Relaxed crystal structures

PaO2Cl (Cmcm), relaxed in r2SCAN+rVV10:
{"group": "Cmcm", "cell": {"a": 4.166, "b": 18.719, "c": 4.006}, "sites": [["Pa", "4c", 0, 0.0855, 0.25], ["O", "4c", 0, 0.5863, 0.25], ["O", "4c", 0, 0.962, 0.25], ["Cl", "4c", 0, 0.8076, 0.25]]}

PaO2Cl (P-3m1), relaxed in r2SCAN+rVV10:
{"group": "P-3m1", "cell": {"a": 3.856, "c": 10.997}, "sites": [["Pa", "2d", "1/3", "2/3", 0.1431], ["O", "2d", "1/3", "2/3", 0.9345], ["O", "2c", 0, 0, 0.1741], ["Cl", "2d", "1/3", "2/3", 0.3708]]}

PaO2Cl (Cmcm), relaxed in r2SCAN+rVV10:
{"group": "Cmcm", "cell": {"a": 3.659, "b": 10.48, "c": 6.447}, "sites": [["Pa", "4c", 0, 0.2131, 0.25], ["Cl", "4c", 0, 0.9485, 0.25], ["O", "8f", 0, 0.3213, 0.9395]]}

InPaO4 (P2/c), relaxed in r2SCAN+rVV10:
{"group": "P2/c", "cell": {"a": 5.255, "b": 5.41, "c": 5.362, "beta": 86.08}, "sites": [["In", "2f", 0.5, 0.7099, 0.25], ["Pa", "2e", 0, 0.2378, 0.25], ["O", "4g", 0.2317, 0.949, 0.4331], ["O", "4g", 0.2448, 0.4547, 0.5025]]}

InPaO4 (C2/c), relaxed in r2SCAN+rVV10:
{"group": "I2/a", "cell": {"a": 5.265, "b": 10.858, "c": 5.372, "beta": 94.39}, "sites": [["Pa", "4e", 0.25, 0.6329, 0], ["In", "4e", 0.25, 0.1005, 0], ["O", "8f", 0.0051, 0.0249, 0.2612], ["O", "8f", 0.5207, 0.2211, 0.1764]]}

PaO2Cl (P63/mmc), relaxed in r2SCAN+rVV10:
{"group": "P6_3/mmc", "cell": {"a": 3.751, "c": 11.065}, "sites": [["Pa", "2a", 0, 0, 0], ["O", "4f", "1/3", "2/3", 0.054], ["Cl", "2b", 0, 0, 0.25]]}

Sc3InO6 (R3), relaxed in r2SCAN+rVV10:
{"group": "R3", "cell": {"a": 5.362, "c": 14.301}, "sites": [["In", "3a", 0, 0, 0.357], ["Sc", "3a", 0, 0, 0.1443], ["Sc", "3a", 0, 0, 0.6424], ["Sc", "3a", 0, 0, 0.8544], ["O", "9b", 0.3022, -0.0029, 0.2467], ["O", "9b", 0.6995, -0.012, 0.7489]]}
